Relaxed crystal structures

BiInS2 (P21/m), relaxed in r2SCAN+rVV10:
{"group": "P2_1/m", "cell": {"a": 6.354, "b": 4.013, "c": 8.981, "beta": 112.83}, "sites": [["Bi", "2e", 0.19, 0.25, 0.019], ["In", "2e", 0.7525, 0.25, 0.482], ["S", "2e", 0.1729, 0.25, 0.6822], ["S", "2e", 0.3162, 0.25, 0.3408]]}

BiInS2 (Pmc21), relaxed in r2SCAN+rVV10:
{"group": "Pmc2_1", "cell": {"a": 3.957, "b": 4.837, "c": 10.622}, "sites": [["Bi", "2a", 0, 0.9627, 0.125], ["In", "2b", 0.5, 0.3991, 0.4499], ["S", "2b", 0.5, 0.2979, 0.2061], ["S", "2a", 0, 0.7456, 0.4114]]}

BiInS2 (R-3m), relaxed in r2SCAN+rVV10:
{"group": "R-3m", "cell": {"a": 4.097, "c": 21.12}, "sites": [["Bi", "3a", 0, 0, 0], ["In", "3b", 0, 0, 0.5], ["S", "6c", 0, 0, 0.2576]]}
